Relaxed structures: Pm-3n V3Sb(110) on P21/c As2Se3(010)

3 cells of V3Sb(110) on 2 of As2Se3(010), with [1-11] along [100]; the film is strained by +1.8% and +0.8% in the plane and −0.8% along its normal. The learned potential PET-MAD placed the film on the substrate, for up to three pairs of terminations. DFT then relaxed up to 6 Å on each side of the interface, with the rest of the substrate held and the rest of the film rigid, and the same atoms of each slab alone.

The interface (40 As, 24 Sb, 60 Se and 72 V atoms), relaxed in r2SCAN+rVV10:
196
Lattice="8.6126 0 0 -0.1093 12.1222 0 0 0 50.4" pbc="T T F"
Se 2.314 10.37 6.577
Se 6.62 10.37 6.577
Se 2.379 4.961 6.732
Se 6.686 4.961 6.732
As 3.853 12.05 7.426
As 8.16 12.05 7.426
As 3.94 3.297 7.569
As 8.246 3.297 7.569
Se 0.331 7.639 7.626
Se 4.638 7.639 7.626
Se 2.532 1.573 8.565
Se 6.838 1.573 8.565
As 1.745 9.346 8.66
As 6.052 9.346 8.66
As 1.745 6.024 8.779
As 6.051 6.024 8.779
Se 0.171 11.004 9.484
Se 4.478 11.004 9.484
Se 0.216 4.325 9.661
Se 4.523 4.325 9.661
Se 4.123 7.921 11.561
Se 8.43 7.921 11.561
Se 4.177 1.185 11.846
Se 8.484 1.185 11.846
As 2.615 6.195 12.409
As 6.922 6.195 12.409
As 2.608 2.859 12.627
As 6.914 2.859 12.627
Se 1.806 10.65 12.673
Se 6.112 10.65 12.673
Se 4.013 4.589 13.634
Se 8.32 4.589 13.634
As 0.4 8.92 13.68
As 4.707 8.92 13.68
As 0.517 0.134 13.898
As 4.823 0.134 13.898
Se 1.97 7.246 14.461
Se 6.276 7.246 14.461
Se 2.025 1.86 14.746
Se 6.331 1.86 14.746
Se 2.172 10.262 16.552
Se 6.478 10.262 16.552
Se 2.227 4.877 16.837
Se 6.534 4.877 16.837
As 3.68 11.988 17.399
As 7.987 11.988 17.399
As 3.797 3.203 17.618
As 8.103 3.203 17.618
Se 0.184 7.533 17.664
Se 4.49 7.533 17.664
Se 2.392 1.472 18.625
Se 6.698 1.472 18.625
As 1.589 9.264 18.671
As 5.895 9.264 18.671
As 1.582 5.927 18.889
As 5.888 5.927 18.889
Se 0.02 10.938 19.452
Se 4.326 10.938 19.452
Se 0.074 4.201 19.737
Se 4.38 4.201 19.737
Se 4.123 7.921 21.543
Se 8.43 7.921 21.543
Se 4.177 1.185 21.828
Se 8.484 1.185 21.828
As 2.615 6.195 22.39
As 6.922 6.195 22.39
As 2.608 2.859 22.609
As 6.914 2.859 22.609
Se 1.806 10.65 22.655
Se 6.112 10.65 22.655
Se 4.013 4.589 23.616
Se 8.32 4.589 23.616
As 0.4 8.92 23.662
As 4.707 8.92 23.662
As 0.517 0.134 23.88
As 4.823 0.134 23.88
Se 1.97 7.246 24.443
Se 6.276 7.246 24.443
Se 2.025 1.86 24.728
Se 6.331 1.86 24.728
Se 6.236 11.402 27.01
Se 3.708 9.025 27.051
Se 1.061 11.624 27.078
Se 1.822 4.258 27.158
As 3.241 0.605 27.442
Se 5.451 3.366 27.582
As 4.117 6.876 27.995
As 1.783 6.459 28.231
As 7.651 2.856 28.344
As 5.766 9.294 28.315
As 7.926 0.302 28.39
As 3.185 2.897 28.538
Se 6.977 6.526 29.74
Se 3.681 11.741 29.805
Se 7.698 9.514 30.37
Se 1.396 1.255 30.53
As 2.891 8.883 30.457
Se 6.156 1.252 30.571
Se 0.584 4.829 30.562
Se 4.414 4.892 30.55
V 5.12 9.982 30.714
V 2.346 6.511 30.758
V 5.041 7.498 30.827
V 7.997 2.762 30.994
V 8.118 11.797 30.978
V 2.594 3.336 31.054
V 3.832 1.112 31.846
V 6.755 5.05 31.831
V 8.117 7.105 31.835
V 2.32 11.137 31.82
V 0.946 9.124 31.938
V 5.287 3.064 32.05
V 6.675 9.589 32.665
V 6.847 0.545 32.797
V 3.773 5.569 32.808
V 3.837 8.553 32.757
V 0.941 1.59 32.867
V 1.022 4.504 32.871
Sb 5.965 7.074 33.537
Sb 4.524 11.118 33.494
Sb 1.661 7.084 33.577
Sb 0.194 11.128 33.606
Sb 3.133 3.035 33.695
Sb 7.442 3.076 33.672
V 2.462 0.487 34.413
V 5.276 1.53 34.423
V 5.284 4.567 34.417
V 8.126 5.617 34.416
V 8.1 8.582 34.389
V 2.354 9.629 34.382
V 8.184 1.02 35.307
V 0.979 3.048 35.331
V 2.4 5.088 35.315
V 3.821 7.086 35.28
V 5.234 9.103 35.254
V 6.636 11.117 35.284
V 3.779 11.635 36.141
V 3.889 2.517 36.212
V 6.702 3.567 36.218
V 6.706 6.571 36.16
V 0.925 7.611 36.167
V 0.938 10.604 36.178
Sb 1.721 1.025 36.998
Sb 6.028 1.024 36.999
Sb 0.25 5.065 36.999
Sb 4.556 5.066 36.998
Sb 3.084 9.106 36.999
Sb 7.39 9.107 36.998
V 8.177 2.533 37.845
V 2.408 3.557 37.843
V 2.399 6.574 37.845
V 5.243 7.597 37.843
V 5.234 10.614 37.845
V 8.077 11.638 37.843
V 3.875 1.026 38.715
V 5.291 3.047 38.717
V 6.709 5.067 38.715
V 8.125 7.087 38.717
V 0.931 9.107 38.715
V 2.347 11.128 38.717
V 6.77 0.506 39.596
V 0.977 1.546 39.594
V 0.992 4.546 39.596
V 3.812 5.587 39.594
V 3.826 8.587 39.596
V 6.646 9.628 39.594
Sb 3.14 3.045 40.403
Sb 7.442 3.048 40.404
Sb 1.663 7.088 40.404
Sb 5.974 7.086 40.403
Sb 0.196 11.127 40.403
Sb 4.498 11.129 40.404
V 2.494 0.485 41.3
V 5.252 1.568 41.296
V 5.328 4.526 41.3
V 8.086 5.609 41.296
V 8.163 8.567 41.3
V 2.308 9.65 41.296
V 8.177 1.027 42.08
V 0.985 3.048 42.078
V 2.399 5.067 42.08
V 3.819 7.089 42.078
V 5.233 9.108 42.08
V 6.654 11.129 42.078
V 3.847 2.552 42.963
V 6.731 3.544 42.966
V 6.681 6.593 42.963
V 0.953 7.585 42.966
V 0.903 10.634 42.963
V 3.787 11.625 42.966
Sb 1.713 1.033 43.852
Sb 6.032 1.022 43.85
Sb 0.254 5.062 43.85
Sb 4.548 5.074 43.852
Sb 3.088 9.103 43.85
Sb 7.382 9.114 43.852

The strained slab of Pm-3n V3Sb(110) alone (24 Sb and 72 V atoms), relaxed in r2SCAN+rVV10:
96
Lattice="8.6126 0 0 -0.1093 12.1222 0 0 0 25.92" pbc="T T F"
V 8.065 2.564 6.58
V 2.469 3.438 6.589
V 2.35 6.643 6.588
V 5.366 7.523 6.577
V 5.123 10.619 6.576
V 8.176 11.566 6.578
V 3.873 1.007 7.474
V 5.314 3.026 7.481
V 6.72 5.055 7.48
V 8.115 7.077 7.479
V 0.949 9.101 7.472
V 2.357 11.112 7.475
V 6.817 0.481 7.925
V 0.963 1.552 7.935
V 1.03 4.509 7.938
V 3.789 5.592 7.936
V 3.859 8.555 7.933
V 6.622 9.627 7.924
Sb 7.502 3.002 9.113
Sb 3.109 3.06 9.111
Sb 1.711 7.045 9.107
Sb 5.929 7.105 9.114
Sb 0.157 11.14 9.111
Sb 4.557 11.088 9.109
V 2.487 0.477 9.863
V 5.283 1.547 9.861
V 5.326 4.517 9.864
V 8.107 5.588 9.862
V 8.15 8.557 9.863
V 2.335 9.627 9.863
V 8.189 1.013 10.788
V 0.998 3.032 10.788
V 2.41 5.054 10.784
V 3.821 7.074 10.789
V 5.244 9.094 10.789
V 6.661 11.114 10.79
V 3.905 2.501 11.632
V 6.693 3.564 11.632
V 6.739 6.544 11.633
V 0.915 7.607 11.63
V 0.96 10.585 11.634
V 3.751 11.645 11.633
Sb 1.728 1.014 12.458
Sb 6.035 1.012 12.458
Sb 0.257 5.053 12.458
Sb 4.563 5.054 12.458
Sb 3.092 9.094 12.458
Sb 7.397 9.095 12.458
V 8.184 2.522 13.305
V 2.415 3.545 13.303
V 2.406 6.562 13.305
V 5.25 7.586 13.303
V 5.241 10.603 13.305
V 8.084 11.627 13.303
V 3.882 1.014 14.174
V 5.298 3.035 14.176
V 6.716 5.055 14.174
V 8.132 7.076 14.176
V 0.938 9.096 14.174
V 2.354 11.117 14.176
V 6.777 0.494 15.056
V 0.985 1.535 15.054
V 0.999 4.535 15.056
V 3.819 5.576 15.054
V 3.833 8.576 15.056
V 6.653 9.616 15.054
Sb 3.147 3.033 15.863
Sb 7.449 3.036 15.864
Sb 1.671 7.077 15.864
Sb 5.981 7.074 15.863
Sb 0.203 11.115 15.863
Sb 4.505 11.118 15.864
V 2.501 0.474 16.76
V 5.259 1.556 16.756
V 5.336 4.515 16.76
V 8.093 5.597 16.756
V 8.17 8.555 16.76
V 2.315 9.638 16.756
V 8.184 1.015 17.539
V 0.992 3.036 17.538
V 2.406 5.056 17.539
V 3.826 7.077 17.538
V 5.24 9.097 17.539
V 6.661 11.118 17.538
V 3.854 2.541 18.422
V 6.738 3.532 18.426
V 6.688 6.581 18.422
V 0.96 7.573 18.426
V 0.91 10.622 18.422
V 3.794 11.614 18.426
Sb 1.72 1.021 19.311
Sb 6.039 1.01 19.31
Sb 0.261 5.051 19.31
Sb 4.555 5.062 19.311
Sb 3.095 9.091 19.31
Sb 7.389 9.103 19.311
